Relaxed structures from a DFT study of these cases:
- an N vacancy with added H near the interface of pseudomorphic Al0.25Ga0.75N on GaN(0001)
- an N vacancy near the interface of pseudomorphic Al0.25Ga0.75N on GaN(0001)

They can include metastable forms and reference structures, such as a clean host or a free molecule. Learned potentials proposed many of the starting structures, and made any amorphous part.

A periodic cell (Al20Ga140HN159, charge +2), relaxed in r2SCAN:
320
Lattice="12.7344 0 0 0 11.0283 0 0 0 25.7721" pbc="T T T"
N 3.182 1.842 0.674
N 6.364 1.843 0.716
N 9.547 1.841 0.669
N 12.732 1.844 0.718
N 1.588 4.598 0.721
N 4.774 4.597 0.719
N 7.954 4.598 0.715
N 11.142 4.597 0.718
N 3.18 7.357 0.719
N 6.364 7.356 0.67
N 9.547 7.358 0.715
N 12.732 7.356 0.674
N 1.591 10.112 0.717
N 4.771 10.112 0.716
N 7.956 10.112 0.714
N 11.137 10.112 0.715
Ga 1.594 0.926 1.331
Ga 4.769 0.925 1.333
Ga 7.96 0.925 1.332
Ga 11.133 0.926 1.329
Ga 3.181 3.674 1.335
Ga 6.365 3.679 1.344
Ga 9.546 3.673 1.33
Ga 12.731 3.68 1.345
Ga 1.584 6.44 1.334
Ga 4.778 6.44 1.332
Ga 7.949 6.439 1.331
Ga 11.143 6.441 1.329
Ga 3.182 9.195 1.343
Ga 6.364 9.188 1.333
Ga 9.546 9.195 1.341
Ga 12.73 9.19 1.331
N 1.59 0.926 3.295
N 4.769 0.925 3.296
N 7.955 0.926 3.294
N 11.134 0.929 3.291
N 3.179 3.68 3.304
N 6.362 3.681 3.302
N 9.543 3.68 3.292
N 12.73 3.683 3.308
N 1.584 6.441 3.303
N 4.773 6.44 3.296
N 7.949 6.44 3.292
N 11.136 6.441 3.293
N 3.18 9.197 3.301
N 6.361 9.194 3.295
N 9.543 9.198 3.297
N 12.728 9.198 3.294
Ga 3.181 1.84 3.921
Ga 6.363 1.842 3.921
Ga 9.543 1.845 3.922
Ga 12.728 1.839 3.913
Ga 1.588 4.602 3.917
Ga 4.775 4.603 3.916
Ga 7.954 4.602 3.918
Ga 11.131 4.602 3.909
Ga 3.183 7.361 3.914
Ga 6.362 7.36 3.924
Ga 9.54 7.361 3.913
Ga 12.723 7.363 3.914
Ga 1.589 10.116 3.916
Ga 4.772 10.115 3.922
Ga 7.951 10.117 3.919
Ga 11.132 10.119 3.912
N 3.18 1.842 5.89
N 6.36 1.844 5.887
N 9.541 1.849 5.885
N 12.728 1.841 5.883
N 1.587 4.605 5.909
N 4.775 4.605 5.887
N 7.952 4.604 5.884
N 11.13 4.603 5.878
N 3.181 7.363 5.885
N 6.358 7.361 5.887
N 9.536 7.364 5.876
N 12.718 7.37 5.884
N 1.59 10.12 5.881
N 4.767 10.115 5.889
N 7.948 10.119 5.883
N 11.127 10.125 5.875
Ga 1.586 0.925 6.508
Ga 4.775 0.921 6.514
Ga 7.951 0.925 6.511
Ga 11.128 0.93 6.505
Ga 3.198 3.675 6.477
Ga 6.367 3.68 6.51
Ga 9.537 3.684 6.507
Ga 12.709 3.674 6.47
Ga 4.773 6.443 6.51
Ga 7.949 6.442 6.506
Ga 11.119 6.442 6.487
Ga 1.582 6.467 6.466
Ga 3.178 9.2 6.515
Ga 6.36 9.2 6.511
Ga 9.538 9.201 6.505
Ga 12.721 9.221 6.486
N 11.115 6.44 8.45
N 12.717 9.231 8.444
N 1.586 0.929 8.476
N 4.766 0.923 8.481
N 7.953 0.929 8.474
N 11.135 0.944 8.47
N 3.186 3.685 8.486
N 6.362 3.679 8.479
N 9.547 3.69 8.473
N 12.72 3.684 8.482
N 4.765 6.438 8.478
N 7.948 6.441 8.47
N 1.566 6.468 8.478
N 3.169 9.185 8.489
N 6.356 9.201 8.474
N 9.54 9.203 8.471
Ga 1.584 4.616 8.835
Ga 12.677 7.399 9.009
Ga 3.179 1.832 9.098
Ga 6.363 1.838 9.108
Ga 12.73 1.835 9.1
Ga 9.538 1.853 9.101
Ga 4.79 4.608 9.104
Ga 7.954 4.608 9.101
Ga 11.123 4.617 9.091
Ga 3.184 7.352 9.113
Ga 6.365 7.366 9.095
Ga 9.53 7.367 9.098
Ga 1.58 10.116 9.101
Ga 4.766 10.109 9.11
Ga 7.946 10.121 9.104
Ga 11.121 10.136 9.09
N 12.585 7.492 10.967
N 3.175 1.846 11.06
N 6.358 1.83 11.069
N 0.018 1.863 11.066
N 9.542 1.864 11.059
N 4.793 4.597 11.069
N 7.966 4.611 11.063
N 11.163 4.62 11.058
N 3.159 7.276 11.083
N 6.38 7.365 11.053
N 9.554 7.362 11.06
N 1.577 10.113 11.065
N 4.744 10.086 11.072
N 7.943 10.12 11.063
N 11.106 10.166 11.052
H 0.816 7.307 11.221
Ga 1.598 0.917 11.725
Ga 4.783 0.892 11.717
Ga 7.958 0.922 11.712
Ga 11.112 0.948 11.716
Ga 6.4 3.662 11.708
Ga 9.535 3.684 11.716
Ga 4.84 6.442 11.719
Ga 7.966 6.447 11.712
Ga 11.116 6.443 11.727
Ga 3.15 9.156 11.715
Ga 6.362 9.197 11.713
Ga 9.533 9.206 11.696
Ga 12.679 9.308 11.723
Ga 3.306 3.602 11.767
Ga 12.631 3.632 11.765
Ga 1.991 5.902 11.822
N 6.378 3.67 13.645
N 1.592 6.388 13.648
N 3.18 9.172 13.648
N 9.554 9.19 13.638
N 1.628 0.927 13.671
N 4.747 0.925 13.667
N 7.996 0.937 13.666
N 11.117 0.937 13.666
N 3.198 3.625 13.693
N 9.563 3.643 13.665
N 0.011 3.667 13.661
N 4.821 6.443 13.668
N 7.939 6.45 13.665
N 11.187 6.447 13.66
N 0.002 9.147 13.655
N 6.37 9.151 13.666
Ga 0.004 1.81 14.315
Al 3.193 1.806 14.302
Ga 6.374 1.829 14.3
Al 9.553 1.837 14.286
Ga 4.807 4.595 14.318
Ga 7.967 4.596 14.3
Ga 11.137 4.601 14.314
Al 0.019 7.337 14.253
Ga 3.206 7.347 14.307
Al 6.383 7.353 14.287
Ga 9.556 7.358 14.297
Ga 1.596 10.096 14.302
Ga 4.78 10.096 14.297
Ga 7.962 10.108 14.295
Ga 11.138 10.103 14.301
Ga 1.597 4.553 14.364
N 0.019 7.34 16.143
N 3.189 1.829 16.178
N 9.557 1.835 16.169
N 0.005 1.867 16.25
N 6.371 1.868 16.244
N 7.935 4.573 16.244
N 11.183 4.572 16.247
N 6.375 7.346 16.17
N 3.189 7.377 16.244
N 9.562 7.383 16.24
N 1.627 10.084 16.243
N 4.748 10.083 16.242
N 7.995 10.087 16.241
N 11.118 10.085 16.242
N 1.568 4.56 16.276
N 4.813 4.571 16.252
Ga 1.603 0.913 16.87
Ga 4.778 0.912 16.866
Ga 7.971 0.917 16.86
Ga 11.137 0.915 16.865
Al -0.001 3.664 16.874
Ga 3.199 3.654 16.88
Al 6.377 3.668 16.86
Ga 9.554 3.663 16.865
Ga 1.592 6.433 16.87
Ga 4.793 6.433 16.868
Ga 7.962 6.433 16.861
Ga 11.161 6.437 16.857
Ga 0.006 9.172 16.855
Al 3.189 9.184 16.857
Ga 6.373 9.178 16.861
Al 9.555 9.185 16.854
N 0.002 3.67 18.75
N 6.372 3.672 18.742
N 3.187 9.184 18.739
N 9.554 9.186 18.737
N 1.628 0.932 18.813
N 4.746 0.932 18.811
N 7.996 0.935 18.808
N 11.113 0.933 18.81
N 3.19 3.632 18.819
N 9.556 3.635 18.809
N 1.563 6.447 18.811
N 4.813 6.448 18.811
N 7.931 6.449 18.808
N 11.183 6.449 18.803
N 0.004 9.145 18.803
N 6.371 9.148 18.807
Ga 0.002 1.838 19.428
Al 3.188 1.831 19.425
Ga 6.372 1.84 19.423
Al 9.554 1.834 19.42
Ga 1.59 4.586 19.428
Ga 4.788 4.588 19.427
Ga 7.957 4.589 19.423
Ga 11.151 4.59 19.425
Al 0.004 7.348 19.422
Al 6.373 7.349 19.42
Ga 3.188 7.355 19.425
Ga 9.556 7.356 19.42
Ga 1.601 10.098 19.422
Ga 4.773 10.1 19.423
Ga 7.969 10.102 19.42
Ga 11.14 10.1 19.42
N 3.185 1.835 21.308
N 9.553 1.837 21.303
N 0.002 7.35 21.304
N 6.369 7.35 21.303
N 0.002 1.873 21.377
N 6.369 1.874 21.374
N 1.561 4.574 21.377
N 4.81 4.575 21.376
N 7.928 4.574 21.373
N 11.177 4.576 21.375
N 3.185 7.388 21.375
N 9.554 7.388 21.371
N 1.626 10.087 21.373
N 4.744 10.088 21.373
N 7.994 10.089 21.371
N 11.112 10.088 21.371
Ga 1.6 0.92 21.983
Ga 4.771 0.92 21.982
Ga 7.967 0.921 21.979
Ga 11.137 0.92 21.98
Al 0.001 3.675 21.982
Ga 3.185 3.666 21.983
Al 6.369 3.674 21.982
Ga 9.552 3.667 21.98
Ga 1.587 6.435 21.983
Ga 4.785 6.436 21.982
Ga 7.954 6.436 21.979
Ga 11.151 6.436 21.982
Ga 0.001 9.181 21.981
Al 3.185 9.188 21.982
Ga 6.369 9.181 21.979
Al 9.552 9.189 21.979
N 1.626 0.94 23.936
N 4.74 0.94 23.935
N 7.993 0.94 23.933
N 11.107 0.94 23.934
N 3.183 3.637 23.937
N 9.55 3.637 23.934
N 0 3.677 23.873
N 6.366 3.677 23.872
N 1.556 6.454 23.937
N 4.809 6.454 23.936
N 7.923 6.454 23.933
N 11.177 6.454 23.936
N -0.001 9.151 23.935
N 3.183 9.191 23.872
N 6.366 9.151 23.933
N 9.55 9.191 23.869
Ga -0.001 1.843 24.534
Al 3.183 1.839 24.544
Ga 6.367 1.843 24.534
Al 9.549 1.839 24.542
Ga 1.587 4.594 24.536
Ga 4.779 4.594 24.535
Ga 7.954 4.594 24.533
Ga 11.145 4.594 24.534
Al -0.001 7.353 24.544
Ga 3.183 7.357 24.535
Al 6.367 7.354 24.542
Ga 9.549 7.358 24.532
Ga 1.595 10.108 24.534
Ga 4.771 10.108 24.533
Ga 7.961 10.108 24.532
Ga 11.137 10.108 24.532

A periodic cell (Al20Ga140HN159, charge +1, net moment 1 μB), relaxed in r2SCAN:
320
Lattice="12.7344 0 0 0 11.0283 0 0 0 25.7721" pbc="T T T"
N 0.001 1.839 0.716
N 3.185 1.836 0.671
N 6.37 1.838 0.713
N 9.553 1.837 0.67
N 1.592 4.593 0.717
N 4.779 4.593 0.715
N 7.961 4.594 0.714
N 11.147 4.594 0.717
N 0.002 7.351 0.672
N 3.184 7.353 0.715
N 6.37 7.352 0.669
N 9.553 7.354 0.716
N 1.595 10.106 0.715
N 4.775 10.106 0.714
N 7.963 10.107 0.715
N 11.143 10.107 0.716
Ga 1.597 0.919 1.333
Ga 4.774 0.919 1.332
Ga 7.967 0.92 1.335
Ga 11.139 0.921 1.336
Ga 0.002 3.675 1.348
Ga 3.186 3.669 1.335
Ga 6.372 3.674 1.343
Ga 9.553 3.669 1.335
Ga 1.588 6.435 1.336
Ga 4.783 6.437 1.333
Ga 7.956 6.435 1.335
Ga 11.149 6.435 1.337
Ga 0.001 9.183 1.337
Ga 3.185 9.189 1.347
Ga 6.37 9.183 1.335
Ga 9.553 9.19 1.348
N 1.594 0.914 3.292
N 4.781 0.913 3.29
N 7.966 0.917 3.294
N 11.144 0.917 3.296
N 0.004 3.673 3.305
N 3.189 3.669 3.296
N 6.376 3.672 3.297
N 9.556 3.671 3.295
N 1.593 6.431 3.298
N 4.781 6.435 3.291
N 7.961 6.432 3.294
N 11.147 6.432 3.297
N 0.002 9.185 3.298
N 3.186 9.187 3.303
N 6.371 9.185 3.294
N 9.554 9.188 3.303
Ga 0.003 1.832 3.924
Ga 3.189 1.825 3.916
Ga 6.373 1.833 3.922
Ga 9.555 1.835 3.93
Ga 1.597 4.592 3.921
Ga 4.787 4.596 3.912
Ga 7.966 4.593 3.924
Ga 11.145 4.594 3.925
Ga 0.002 7.35 3.93
Ga 3.188 7.349 3.925
Ga 6.372 7.35 3.929
Ga 9.553 7.35 3.927
Ga 1.594 10.105 3.928
Ga 4.78 10.103 3.925
Ga 7.962 10.107 3.927
Ga 11.146 10.108 3.929
N 0.006 1.833 5.888
N 3.192 1.815 5.872
N 6.374 1.831 5.882
N 9.558 1.835 5.89
N 1.605 4.587 5.892
N 4.798 4.597 5.869
N 7.971 4.593 5.883
N 11.15 4.593 5.889
N 0.005 7.348 5.894
N 3.187 7.346 5.889
N 6.372 7.348 5.887
N 9.555 7.351 5.887
N 1.596 10.103 5.889
N 4.78 10.097 5.886
N 7.963 10.106 5.886
N 11.148 10.108 5.89
Ga 1.596 0.912 6.515
Ga 4.788 0.905 6.51
Ga 7.966 0.914 6.517
Ga 11.148 0.916 6.523
Ga 0.002 3.669 6.499
Ga 3.22 3.654 6.457
Ga 6.383 3.669 6.508
Ga 9.557 3.672 6.516
Ga 1.597 6.432 6.504
Ga 4.782 6.43 6.514
Ga 7.964 6.43 6.517
Ga 11.143 6.433 6.518
Ga 0.003 9.189 6.52
Ga 3.187 9.184 6.522
Ga 6.374 9.184 6.518
Ga 9.554 9.189 6.52
N 3.25 3.635 8.409
N 1.595 0.917 8.479
N 4.792 0.898 8.47
N 7.97 0.916 8.476
N 11.157 0.927 8.485
N 0.018 3.682 8.492
N 6.389 3.667 8.47
N 9.566 3.676 8.475
N 1.593 6.409 8.496
N 4.773 6.429 8.477
N 7.961 6.432 8.476
N 11.141 6.435 8.477
N 0.004 9.185 8.479
N 3.18 9.174 8.489
N 6.373 9.183 8.476
N 9.556 9.194 8.481
Ga 1.664 4.548 8.933
Ga 0.011 1.842 9.123
Ga 3.205 1.809 9.084
Ga 6.378 1.828 9.106
Ga 9.557 1.839 9.11
Ga 4.805 4.591 9.085
Ga 7.973 4.596 9.106
Ga 11.144 4.606 9.108
Ga 3.182 7.337 9.124
Ga 6.369 7.348 9.109
Ga 12.726 7.35 9.11
Ga 9.547 7.357 9.113
Ga 1.591 10.106 9.114
Ga 4.781 10.092 9.109
Ga 7.96 10.109 9.112
Ga 11.147 10.114 9.113
H 2.038 4.289 10.659
N 3.201 1.803 11.045
N 4.795 4.6 11.049
N 6.367 1.831 11.066
N 0.024 1.915 11.086
N 9.55 1.851 11.066
N 7.956 4.607 11.065
N 11.103 4.627 11.065
N 3.123 7.299 11.088
N 6.345 7.349 11.065
N 9.531 7.369 11.071
N 12.689 7.389 11.062
N 1.58 10.123 11.074
N 4.765 10.083 11.068
N 7.948 10.115 11.07
N 11.141 10.145 11.072
Ga 1.592 0.933 11.718
Ga 4.793 0.887 11.71
Ga 7.963 0.92 11.712
Ga 11.143 0.952 11.717
Ga 3.307 3.596 11.686
Ga 6.387 3.669 11.698
Ga 9.525 3.679 11.718
Ga 4.759 6.434 11.717
Ga 7.943 6.444 11.712
Ga 11.111 6.46 11.723
Ga 3.163 9.181 11.705
Ga 6.365 9.182 11.713
Ga 9.544 9.209 11.702
Ga 12.717 9.226 11.722
Ga 12.642 3.737 11.778
Ga 1.488 6.489 11.792
N 3.159 3.655 13.618
N 6.356 3.681 13.641
N 3.176 9.196 13.647
N 9.545 9.202 13.647
N 1.616 0.944 13.67
N 4.738 0.943 13.664
N 7.986 0.946 13.669
N 11.108 0.951 13.671
N 9.541 3.651 13.673
N 12.714 3.684 13.691
N 1.547 6.478 13.722
N 4.796 6.458 13.67
N 7.918 6.458 13.669
N 11.162 6.464 13.678
N 6.361 9.161 13.67
N 12.725 9.167 13.676
Al 3.175 1.84 14.272
Ga 6.364 1.843 14.292
Al 9.544 1.848 14.283
Ga 12.729 1.833 14.309
Ga 1.578 4.61 14.298
Ga 4.771 4.607 14.287
Ga 7.947 4.605 14.296
Ga 11.114 4.618 14.319
Ga 3.189 7.369 14.311
Al 6.361 7.36 14.28
Ga 9.535 7.367 14.297
Al 12.707 7.375 14.308
Ga 1.587 10.114 14.298
Ga 4.771 10.115 14.293
Ga 7.953 10.118 14.293
Ga 11.131 10.122 14.297
N 9.546 1.847 16.172
N 3.18 1.851 16.159
N 6.363 1.881 16.241
N 1.559 4.584 16.243
N 4.796 4.581 16.234
N 7.92 4.585 16.245
N 6.36 7.358 16.17
N 9.543 7.397 16.248
N 12.723 7.364 16.188
N 1.619 10.1 16.248
N 4.739 10.099 16.244
N 7.984 10.099 16.245
N 11.106 10.101 16.248
N 12.731 1.88 16.253
N 11.164 4.588 16.259
N 3.181 7.397 16.255
Al 6.361 3.682 16.848
Ga 1.597 0.931 16.858
Ga 4.765 0.931 16.852
Ga 7.96 0.929 16.856
Ga 11.129 0.93 16.862
Ga 3.179 3.676 16.86
Ga 9.541 3.675 16.862
Al 12.729 3.684 16.854
Ga 1.58 6.446 16.86
Ga 4.779 6.442 16.858
Ga 7.946 6.444 16.858
Ga 11.137 6.449 16.869
Al 3.18 9.2 16.856
Ga 6.362 9.19 16.855
Al 9.544 9.199 16.853
Ga 12.728 9.197 16.865
N 6.362 3.682 18.736
N 12.732 3.683 18.74
N 3.181 9.197 18.742
N 9.547 9.197 18.741
N 1.624 0.945 18.808
N 4.739 0.945 18.804
N 7.989 0.944 18.808
N 11.107 0.944 18.812
N 3.181 3.643 18.808
N 9.546 3.643 18.812
N 1.556 6.457 18.81
N 4.806 6.456 18.808
N 7.922 6.458 18.809
N 11.171 6.459 18.816
N 6.364 9.158 18.807
N 12.732 9.16 18.814
Al 3.182 1.844 19.417
Al 9.547 1.843 19.418
Ga 6.364 1.851 19.416
Ga 12.732 1.851 19.419
Ga 1.583 4.597 19.42
Ga 4.779 4.596 19.419
Ga 7.948 4.597 19.418
Ga 11.145 4.597 19.42
Ga 3.181 7.364 19.418
Al 6.364 7.358 19.416
Ga 9.546 7.366 19.421
Al 12.732 7.359 19.419
Ga 1.596 10.113 19.421
Ga 4.767 10.112 19.417
Ga 7.961 10.112 19.417
Ga 11.133 10.112 19.421
N 3.183 1.842 21.302
N 9.549 1.841 21.303
N -0.001 7.356 21.304
N 6.365 7.356 21.302
N -0.001 1.88 21.372
N 6.366 1.88 21.37
N 1.558 4.58 21.373
N 4.807 4.58 21.372
N 7.924 4.58 21.372
N 11.174 4.58 21.374
N 3.183 7.393 21.372
N 9.549 7.394 21.374
N 1.624 10.095 21.374
N 4.741 10.094 21.371
N 7.99 10.094 21.371
N 11.108 10.094 21.374
Ga 1.597 0.927 21.979
Ga 4.768 0.926 21.977
Ga 7.964 0.926 21.977
Ga 11.135 0.926 21.978
Ga 3.182 3.672 21.979
Al 6.366 3.679 21.978
Ga 9.549 3.672 21.978
Al 12.733 3.679 21.979
Ga 1.584 6.44 21.979
Ga 4.781 6.441 21.978
Ga 7.951 6.44 21.978
Ga 11.148 6.441 21.979
Al 3.183 9.194 21.978
Ga 6.366 9.186 21.977
Al 9.549 9.194 21.979
Ga 12.733 9.186 21.979
N 1.627 0.941 23.934
N 4.741 0.94 23.932
N 7.994 0.94 23.932
N 11.108 0.94 23.933
N 3.184 3.637 23.934
N 9.551 3.637 23.933
N 0 3.678 23.871
N 6.367 3.677 23.869
N 1.557 6.454 23.934
N 4.81 6.455 23.933
N 7.925 6.455 23.933
N 11.178 6.455 23.934
N 0 9.151 23.934
N 3.183 9.191 23.869
N 6.367 9.151 23.932
N 9.551 9.192 23.87
Ga 0 1.844 24.534
Al 3.184 1.839 24.543
Ga 6.368 1.843 24.532
Al 9.551 1.839 24.543
Ga 1.588 4.594 24.535
Ga 4.78 4.594 24.534
Ga 7.956 4.594 24.533
Ga 11.147 4.594 24.534
Al 0 7.353 24.544
Ga 3.184 7.358 24.534
Al 6.368 7.354 24.542
Ga 9.551 7.358 24.534
Ga 1.596 10.108 24.534
Ga 4.772 10.107 24.533
Ga 7.963 10.108 24.534
Ga 11.139 10.108 24.535

A periodic cell (Al20Ga140HN159, charge +1, net moment 1 μB), relaxed in r2SCAN:
320
Lattice="12.7344 0 0 0 11.0283 0 0 0 25.7721" pbc="T T T"
N 3.183 1.844 0.671
N 6.366 1.845 0.716
N 9.549 1.843 0.67
N 12.733 1.845 0.716
N 1.589 4.599 0.717
N 4.776 4.598 0.716
N 7.956 4.599 0.715
N 11.142 4.598 0.715
N 3.183 7.359 0.716
N 6.367 7.357 0.669
N 9.548 7.359 0.714
N 12.732 7.357 0.67
N 1.592 10.115 0.713
N 4.774 10.114 0.714
N 7.959 10.114 0.715
N 11.138 10.114 0.714
Ga 1.595 0.928 1.335
Ga 4.77 0.928 1.336
Ga 7.962 0.927 1.337
Ga 11.135 0.928 1.335
Ga 3.183 3.676 1.336
Ga 6.367 3.681 1.349
Ga 9.548 3.675 1.336
Ga 12.732 3.681 1.347
Ga 1.585 6.442 1.334
Ga 4.781 6.441 1.333
Ga 7.952 6.441 1.336
Ga 11.144 6.441 1.333
Ga 3.183 9.198 1.343
Ga 6.366 9.19 1.335
Ga 9.549 9.195 1.347
Ga 12.732 9.192 1.331
N 1.592 0.93 3.295
N 4.772 0.93 3.296
N 7.959 0.928 3.296
N 11.137 0.93 3.295
N 3.182 3.683 3.297
N 6.366 3.684 3.304
N 9.547 3.682 3.296
N 12.732 3.685 3.305
N 1.588 6.445 3.296
N 4.779 6.44 3.291
N 7.955 6.441 3.296
N 11.139 6.441 3.291
N 3.183 9.203 3.297
N 6.366 9.195 3.294
N 9.548 9.198 3.301
N 12.731 9.201 3.289
Ga 3.183 1.846 3.928
Ga 6.367 1.846 3.929
Ga 9.547 1.847 3.932
Ga 12.731 1.844 3.924
Ga 1.59 4.605 3.92
Ga 4.775 4.604 3.925
Ga 7.957 4.603 3.93
Ga 11.137 4.604 3.924
Ga 3.189 7.365 3.911
Ga 6.367 7.36 3.93
Ga 9.547 7.359 3.926
Ga 12.725 7.366 3.914
Ga 1.589 10.119 3.921
Ga 4.777 10.12 3.924
Ga 7.956 10.118 3.927
Ga 11.139 10.12 3.924
N 12.732 1.849 5.889
N 3.182 1.851 5.891
N 6.367 1.85 5.889
N 9.547 1.85 5.891
N 1.589 4.614 5.891
N 4.773 4.605 5.89
N 7.957 4.604 5.892
N 11.138 4.605 5.888
N 3.196 7.374 5.869
N 6.366 7.361 5.888
N 9.547 7.361 5.886
N 12.718 7.374 5.87
N 1.59 10.122 5.881
N 4.778 10.124 5.884
N 7.957 10.119 5.887
N 11.136 10.124 5.883
Ga 1.589 0.928 6.515
Ga 4.778 0.93 6.517
Ga 7.956 0.927 6.52
Ga 11.136 0.93 6.516
Ga 3.185 3.687 6.503
Ga 6.366 3.686 6.524
Ga 9.547 3.686 6.524
Ga 12.727 3.686 6.5
Ga 4.776 6.444 6.514
Ga 7.957 6.442 6.52
Ga 11.137 6.444 6.513
Ga 1.59 6.479 6.457
Ga 3.186 9.21 6.508
Ga 6.366 9.2 6.517
Ga 9.547 9.199 6.517
Ga 12.728 9.21 6.508
N 1.59 6.515 8.408
N 1.59 0.93 8.474
N 4.772 0.938 8.476
N 7.957 0.928 8.48
N 11.142 0.937 8.476
N 0.011 3.695 8.493
N 3.165 3.697 8.494
N 6.357 3.688 8.49
N 9.556 3.688 8.488
N 4.772 6.438 8.477
N 7.957 6.44 8.478
N 11.142 6.438 8.476
N 3.187 9.216 8.47
N 6.365 9.198 8.477
N 9.549 9.197 8.479
N 12.728 9.216 8.467
Ga 1.587 4.686 8.933
Ga 0.003 1.84 9.107
Ga 3.177 1.842 9.107
Ga 6.367 1.845 9.115
Ga 9.547 1.847 9.112
Ga 4.766 4.606 9.124
Ga 7.958 4.605 9.114
Ga 11.145 4.606 9.122
Ga 3.195 7.383 9.085
Ga 6.367 7.359 9.11
Ga 9.547 7.358 9.111
Ga 12.719 7.385 9.083
Ga 1.589 10.12 9.106
Ga 4.781 10.125 9.107
Ga 7.956 10.116 9.113
Ga 11.136 10.125 9.106
H 1.571 5.134 10.656
N 3.201 7.37 11.049
N 12.713 7.376 11.044
N 3.188 1.794 11.06
N 6.367 1.837 11.073
N 9.551 1.839 11.068
N 12.732 1.792 11.064
N 4.708 4.578 11.088
N 7.961 4.592 11.074
N 11.205 4.579 11.085
N 6.362 7.337 11.065
N 9.554 7.335 11.07
N 1.589 10.1 11.066
N 4.789 10.106 11.066
N 7.956 10.106 11.071
N 11.133 10.107 11.065
Ga 1.595 0.896 11.721
Ga 4.796 0.9 11.72
Ga 7.96 0.916 11.714
Ga 11.119 0.901 11.718
Ga 6.36 3.671 11.707
Ga 9.557 3.67 11.717
Ga 4.773 6.425 11.718
Ga 7.957 6.429 11.715
Ga 11.146 6.426 11.717
Ga 1.588 6.579 11.686
Ga 3.196 9.212 11.7
Ga 6.372 9.177 11.712
Ga 9.545 9.179 11.7
Ga 12.721 9.211 11.711
Ga 3.187 3.569 11.792
Ga 12.726 3.569 11.779
N 6.368 3.671 13.648
N 1.56 6.425 13.618
N 3.184 9.18 13.643
N 9.551 9.183 13.645
N 1.625 0.925 13.676
N 4.747 0.926 13.675
N 7.991 0.933 13.671
N 11.112 0.928 13.673
N 3.198 3.62 13.721
N 9.553 3.636 13.67
N 12.725 3.658 13.692
N 4.807 6.443 13.67
N 7.929 6.445 13.671
N 11.173 6.443 13.669
N 0.001 9.145 13.665
N 6.369 9.147 13.669
Ga 0.001 1.806 14.319
Al 3.188 1.808 14.307
Ga 6.37 1.832 14.298
Al 9.551 1.832 14.283
Ga 1.595 4.578 14.297
Ga 4.793 4.595 14.311
Ga 7.96 4.59 14.294
Ga 11.129 4.596 14.309
Ga 3.192 7.344 14.288
Al 6.371 7.348 14.28
Ga 9.548 7.349 14.294
Al 12.729 7.343 14.272
Ga 1.593 10.095 14.297
Ga 4.781 10.098 14.297
Ga 7.96 10.105 14.293
Ga 11.139 10.098 14.296
N 3.185 1.826 16.187
N 9.553 1.834 16.172
N 6.368 1.87 16.248
N 1.563 4.575 16.242
N 7.93 4.572 16.245
N 0.007 7.343 16.159
N 6.368 7.347 16.17
N 3.181 7.38 16.235
N 9.553 7.383 16.244
N 1.624 10.084 16.246
N 4.746 10.084 16.246
N 7.992 10.087 16.244
N 11.114 10.084 16.246
N 0.002 1.864 16.259
N 4.81 4.574 16.255
N 11.173 4.574 16.253
Ga 1.599 0.911 16.869
Ga 4.775 0.914 16.863
Ga 7.967 0.918 16.857
Ga 11.134 0.915 16.863
Al 0.001 3.671 16.854
Ga 3.186 3.663 16.859
Al 6.371 3.671 16.857
Ga 9.55 3.663 16.861
Ga 1.587 6.431 16.86
Ga 4.784 6.435 16.859
Ga 7.954 6.432 16.856
Ga 11.151 6.435 16.857
Ga 0.001 9.175 16.855
Al 3.185 9.183 16.851
Ga 6.37 9.178 16.857
Al 9.551 9.185 16.851
N 0.002 3.674 18.74
N 6.369 3.674 18.742
N 3.185 9.186 18.738
N 9.552 9.188 18.739
N 1.626 0.933 18.816
N 4.745 0.934 18.813
N 7.993 0.936 18.809
N 11.11 0.935 18.812
N 3.184 3.636 18.809
N 9.552 3.636 18.811
N 1.56 6.45 18.808
N 7.927 6.45 18.808
N 4.809 6.452 18.809
N 11.178 6.451 18.808
N 0.001 9.148 18.806
N 6.369 9.15 18.808
Ga 0 1.843 19.42
Al 3.186 1.835 19.418
Ga 6.37 1.842 19.42
Al 9.551 1.836 19.418
Ga 1.587 4.589 19.42
Ga 4.783 4.59 19.418
Ga 7.954 4.59 19.419
Ga 11.15 4.59 19.418
Al 0.001 7.35 19.417
Ga 3.185 7.357 19.42
Al 6.369 7.351 19.416
Ga 9.552 7.357 19.417
Ga 1.599 10.101 19.42
Ga 4.771 10.102 19.419
Ga 7.966 10.104 19.418
Ga 11.137 10.102 19.418
N 3.185 1.839 21.304
N 9.551 1.838 21.303
N 0.001 7.352 21.303
N 6.368 7.352 21.302
N 0 1.877 21.373
N 6.368 1.876 21.373
N 1.559 4.576 21.373
N 4.809 4.577 21.372
N 7.927 4.576 21.373
N 11.176 4.577 21.372
N 3.184 7.39 21.373
N 9.552 7.39 21.371
N 1.625 10.089 21.373
N 4.743 10.09 21.372
N 7.992 10.091 21.372
N 11.11 10.09 21.372
Ga 1.599 0.923 21.977
Ga 4.769 0.923 21.978
Ga 7.966 0.923 21.979
Ga 11.136 0.923 21.978
Al 0 3.677 21.979
Ga 3.184 3.669 21.978
Al 6.368 3.677 21.979
Ga 9.551 3.669 21.978
Ga 1.585 6.437 21.979
Ga 4.783 6.437 21.978
Ga 7.953 6.437 21.977
Ga 11.149 6.437 21.978
Ga 0 9.183 21.978
Al 3.184 9.19 21.979
Ga 6.368 9.183 21.977
Al 9.551 9.191 21.977
N 1.626 0.942 23.933
N 4.74 0.942 23.933
N 7.993 0.942 23.933
N 11.107 0.942 23.933
N 3.183 3.639 23.933
N 9.55 3.639 23.933
N -0.001 3.679 23.87
N 6.367 3.679 23.87
N 1.556 6.456 23.934
N 4.81 6.456 23.933
N 7.924 6.456 23.932
N 11.177 6.456 23.933
N -0.001 9.153 23.933
N 3.183 9.193 23.87
N 6.367 9.153 23.932
N 9.55 9.193 23.869
Ga -0.001 1.845 24.534
Al 3.183 1.841 24.543
Ga 6.367 1.845 24.534
Al 9.55 1.841 24.543
Ga 1.587 4.595 24.535
Ga 4.779 4.595 24.534
Ga 7.954 4.596 24.534
Ga 11.145 4.595 24.534
Al -0.001 7.355 24.543
Ga 3.183 7.359 24.534
Al 6.367 7.355 24.542
Ga 9.55 7.36 24.533
Ga 1.595 10.111 24.532
Ga 4.772 10.11 24.533
Ga 7.962 10.11 24.534
Ga 11.137 10.11 24.533
